Relaxed surfaces of K3AsS3Te (Pnma)

Miller indices refer to the conventional cell with roughly a = 9.5 Å, b = 10.9 Å, c = 10.1 Å. A slab's termination, or an adsorbate's site, needn't be the most stable one. Unless it was free, the lattice is the bulk crystal's, which may come from another functional.

A (011) slab (8 As, 24 K, 24 S and 8 Te atoms), relaxed in r2SCAN:
64
Lattice="9.4965 0 0 0 14.7429 0 0 0 29.2123" pbc="T T F"
S 6.195 7.099 7.875
S 8.05 14.471 7.875
Te 0.101 5.318 8.369
Te 4.647 12.69 8.369
K 3.653 5.57 8.878
K 1.095 12.941 8.878
K 4.348 1.5 9.256
K 0.401 8.871 9.256
As 7.345 6.072 9.356
As 6.899 13.444 9.356
K 8.601 2.22 9.792
K 5.644 9.591 9.792
S 6.23 4.384 10.204
S 8.015 11.756 10.204
S 1.646 0.495 10.841
S 3.102 7.867 10.841
S 6.468 0.077 11.022
S 7.776 7.449 11.022
S 3.338 3.446 11.694
S 1.41 10.818 11.694
K 0.862 5.766 11.931
K 3.886 13.137 11.931
As 2.106 1.841 12.499
As 2.642 9.213 12.499
K 5.391 6.336 12.754
K 8.854 13.708 12.754
K 5.864 2.217 13.239
K 8.38 9.588 13.239
Te 9.424 2.785 13.476
Te 4.821 10.157 13.476
S 3.139 0.751 14.061
S 1.609 8.122 14.061
S 7.887 6.621 15.151
S 6.358 13.992 15.151
Te 4.675 4.586 15.736
Te 0.073 11.958 15.736
K 1.116 5.155 15.973
K 3.632 12.526 15.973
K 0.643 1.035 16.458
K 4.105 8.407 16.458
As 6.854 5.53 16.714
As 7.39 12.901 16.714
K 5.61 1.606 17.282
K 8.635 8.977 17.282
S 8.087 3.925 17.518
S 6.158 11.297 17.518
S 1.72 7.294 18.191
S 3.028 14.666 18.191
S 6.394 6.876 18.371
S 7.85 14.247 18.371
S 1.482 2.987 19.008
S 3.267 10.359 19.008
K 3.852 5.151 19.42
K 0.896 12.523 19.42
As 2.597 1.299 19.856
As 2.151 8.671 19.856
K 9.096 5.872 19.956
K 5.149 13.243 19.956
K 8.401 1.802 20.334
K 5.844 9.173 20.334
Te 4.849 2.053 20.844
Te 9.395 9.425 20.844
S 1.447 0.272 21.337
S 3.302 7.644 21.337

A (011) slab (8 As, 24 K, 24 S and 8 Te atoms), relaxed in r2SCAN with the first 28 atoms held:
64
Lattice="9.4965 0 0 0 14.7429 0 0 0 30.1332" pbc="T T F"
Te 0.097 5.124 12.428
Te 4.651 12.496 12.428
K 3.693 5.53 12.861
K 1.055 12.902 12.861
K 3.839 1.408 13.224
K 0.91 8.779 13.224
As 7.438 6.093 13.46
As 6.806 13.464 13.46
K 8.587 2.143 14.007
K 5.658 9.515 14.007
S 6.287 4.492 14.368
S 7.958 11.864 14.368
S 6.236 0.165 14.996
S 8.009 7.536 14.996
S 1.487 0.297 15.137
S 3.261 7.668 15.137
S 3.209 3.341 15.766
S 1.539 10.712 15.766
K 0.91 5.69 16.126
K 3.839 13.061 16.126
As 2.058 1.74 16.674
As 2.69 9.112 16.674
K 5.658 6.425 16.909
K 8.587 13.796 16.909
K 5.803 2.302 17.272
K 8.441 9.674 17.272
Te 9.4 2.709 17.705
Te 4.845 10.08 17.705
S 3.098 1.029 7.537
S 1.651 8.401 7.537
K 3.527 6.045 8.466
K 1.222 13.417 8.466
S 1.256 3.882 8.654
S 3.493 11.254 8.654
As 2.564 2.246 9.217
As 2.184 9.618 9.217
K 9.23 6.989 9.591
K 5.014 14.361 9.591
K 8.379 2.565 10.199
K 5.866 9.936 10.199
Te 4.725 3.235 10.301
Te 0.024 10.607 10.301
S 1.589 0.991 10.739
S 3.159 8.363 10.739
S 6.324 7.093 11.889
S 7.921 14.465 11.889
S 3.173 0.74 18.244
S 1.575 8.111 18.244
S 7.908 6.842 19.395
S 6.337 14.213 19.395
Te 4.772 4.598 19.833
Te 9.473 11.969 19.833
K 1.118 5.268 19.934
K 3.631 12.639 19.934
K 0.266 0.844 20.542
K 4.482 8.215 20.542
As 6.933 5.586 20.916
As 7.312 12.958 20.916
S 8.241 3.951 21.479
S 6.004 11.322 21.479
K 5.97 1.787 21.668
K 8.275 9.159 21.668
S 6.399 6.803 22.596
S 7.846 14.175 22.596

A (010) slab (4 As, 12 K, 12 S and 4 Te atoms), relaxed in r2SCAN:
32
Lattice="9.4965 0 0 0 10.0934 0 0 0 25.1719" pbc="T T F"
K 0.742 1.967 7.925
K 5.49 3.08 7.925
S 6.144 0.023 8.155
S 1.396 5.024 8.155
Te 4.774 6.029 9.761
Te 0.026 9.111 9.761
As 7.355 0.412 9.884
S 3.156 2.502 9.897
S 7.905 2.545 9.897
As 2.607 4.635 9.884
K 8.454 5.704 10.075
K 3.706 9.436 10.075
S 1.58 5.095 11.745
S 6.328 10.045 11.745
K 0.783 1.914 12.041
K 5.531 3.132 12.041
K 3.966 6.961 13.131
K 8.714 8.179 13.131
S 3.169 0.049 13.427
S 7.917 4.998 13.427
K 5.79 0.658 15.097
K 1.042 4.389 15.097
As 6.889 5.459 15.288
S 1.592 7.548 15.275
S 6.34 7.592 15.275
As 2.141 9.681 15.288
Te 9.47 0.983 15.411
Te 4.722 4.064 15.411
S 8.1 5.069 17.017
S 3.352 10.071 17.017
K 4.006 7.014 17.247
K 8.754 8.126 17.247

A (111) slab (8 As, 24 K, 24 S and 8 Te atoms), relaxed in r2SCAN:
64
Lattice="13.8586 0 0 6.5074 12.7795 0 0 0 26.1555" pbc="T T F"
S 3.803 1.598 7.891
Te 12.716 1.661 7.95
K 10.248 8.572 8.014
K 5.762 4.072 8.397
S 8.447 6.035 8.419
K 8.076 12.186 8.41
S 15.911 5.963 8.69
K 17.817 8.453 8.734
K 13.846 10.466 8.987
Te 7.447 1.057 9.226
S 12.744 7.463 9.237
As 4.914 0.773 9.557
K 11.226 4.461 9.589
S 10.877 11.426 9.774
K 1.636 2.965 9.905
S 17.653 11.425 9.902
As 14.667 6.941 10.141
As 12.219 0.525 10.174
As 8.069 6.802 10.413
S 8.499 8.937 10.499
S 15.616 8.768 10.874
Te 5.604 6.399 11.023
S 0.287 0.087 11.148
S 4.382 1.864 11.372
S 11.085 1.801 11.533
S 9.318 5.756 11.858
K 5.722 9.91 11.928
K 7.434 3.023 12.145
K 11.389 8.295 12.089
Te 14.199 5.416 12.16
K 15.62 12.21 12.19
K 9.484 12.147 12.648
K 3.531 4.376 13.507
K 12.932 0.721 14.01
K 11.254 4.313 13.966
Te 12.674 11.107 13.996
K 15.484 8.228 14.067
K 7.293 6.612 14.227
S 17.556 10.767 14.297
S 9.281 1.942 14.622
S 2.125 1.879 14.783
S 6.221 3.656 15.007
Te 7.411 10.123 15.132
S 11.257 7.755 15.281
S 4.516 7.586 15.657
As 18.804 9.721 15.742
As 8.147 3.218 15.982
As 12.206 9.582 16.014
K 4.871 0.779 16.251
S 9.22 5.098 16.254
S 15.996 5.096 16.382
As 1.593 2.97 16.598
K 15.648 12.062 16.566
Te 12.919 2.687 16.93
S 14.13 9.06 16.918
K 13.027 6.057 17.169
K 9.056 8.07 17.421
S 10.962 10.56 17.465
K 4.939 4.337 17.746
S 18.427 10.488 17.737
K 7.253 12.451 17.758
K 16.625 7.951 18.141
Te 7.65 2.082 18.205
S 2.704 2.145 18.264

A (001) slab (8 As, 24 K, 24 S and 8 Te atoms), relaxed in r2SCAN:
64
Lattice="9.4965 0 0 0 10.7461 0 0 0 35.5536" pbc="T T F"
S 3.456 8.06 7.66
K 5.437 5.813 8.461
K 5.437 10.306 8.461
Te 4.523 2.687 9.238
K 0.994 2.687 9.666
As 2.838 8.06 9.73
S 7.901 0.91 10.063
S 7.901 4.463 10.063
S 1.714 6.269 10.219
S 1.714 9.85 10.219
As 6.747 2.687 10.54
K 8.697 8.06 10.685
Te 4.997 8.06 11.235
K 3.82 0.534 12.233
K 3.82 4.839 12.233
S 6.234 2.687 12.657
S 1.469 2.687 12.821
K 8.561 0.561 13.264
K 8.561 4.812 13.264
Te 0.096 8.06 14.168
K 3.71 8.06 14.707
As 2.028 2.687 14.932
S 6.284 6.269 15.155
S 6.284 9.85 15.155
S 3.18 0.901 15.378
S 3.18 4.472 15.378
As 7.432 8.06 15.585
K 5.773 2.687 15.774
Te 9.368 2.687 16.343
K 0.898 5.942 17.232
K 0.898 10.177 17.232
S 8.006 8.06 17.692
S 3.258 8.06 17.862
K 5.646 5.942 18.321
K 5.646 10.177 18.321
Te 4.62 2.687 19.21
K 1.025 2.687 19.78
As 2.684 8.06 19.968
S 7.928 0.901 20.176
S 7.928 4.472 20.176
S 1.536 6.269 20.398
S 1.536 9.85 20.398
As 6.776 2.687 20.622
K 8.458 8.06 20.847
Te 4.844 8.06 21.385
K 3.813 0.561 22.289
K 3.813 4.812 22.289
S 6.217 2.687 22.732
S 1.485 2.687 22.897
K 8.569 0.534 23.321
K 8.569 4.839 23.321
Te 0.249 8.06 24.318
K 3.949 8.06 24.868
As 1.999 2.687 25.014
S 6.463 6.269 25.334
S 6.463 9.85 25.334
S 3.153 0.91 25.491
S 3.153 4.463 25.491
As 7.587 8.06 25.823
K 5.743 2.687 25.888
Te 9.272 2.687 26.315
K 0.689 5.813 27.093
K 0.689 10.306 27.093
S 8.204 8.06 27.893
